Relaxed crystal structures

Pr2Ni (C2/m), relaxed in r2SCAN:
{"group": "C2/m", "cell": {"a": 12.748, "b": 3.824, "c": 8.384, "beta": 126.85}, "sites": [["Pr", "4i", 0.0862, 0, 0.3908], ["Pr", "4i", 0.3292, 0, 0.9222], ["Ni", "4i", 0.3773, 0, 0.3187]]}

Sr2Ni (C2/m), relaxed in r2SCAN:
{"group": "C2/m", "cell": {"a": 15.824, "b": 4.193, "c": 6.929, "beta": 101.24}, "sites": [["Sr", "4i", 0.0918, 0, 0.2831], ["Sr", "4i", 0.3383, 0, 0.2112], ["Ni", "4i", 0.2585, 0, 0.5666]]}

Pr2Ni (C2/m), relaxed in r2SCAN:
{"group": "C2/m", "cell": {"a": 14.06, "b": 3.988, "c": 6.03, "beta": 100.46}, "sites": [["Pr", "4i", 0.0838, 0, 0.279], ["Pr", "4i", 0.3453, 0, 0.1929], ["Ni", "4i", 0.2662, 0, 0.6245]]}
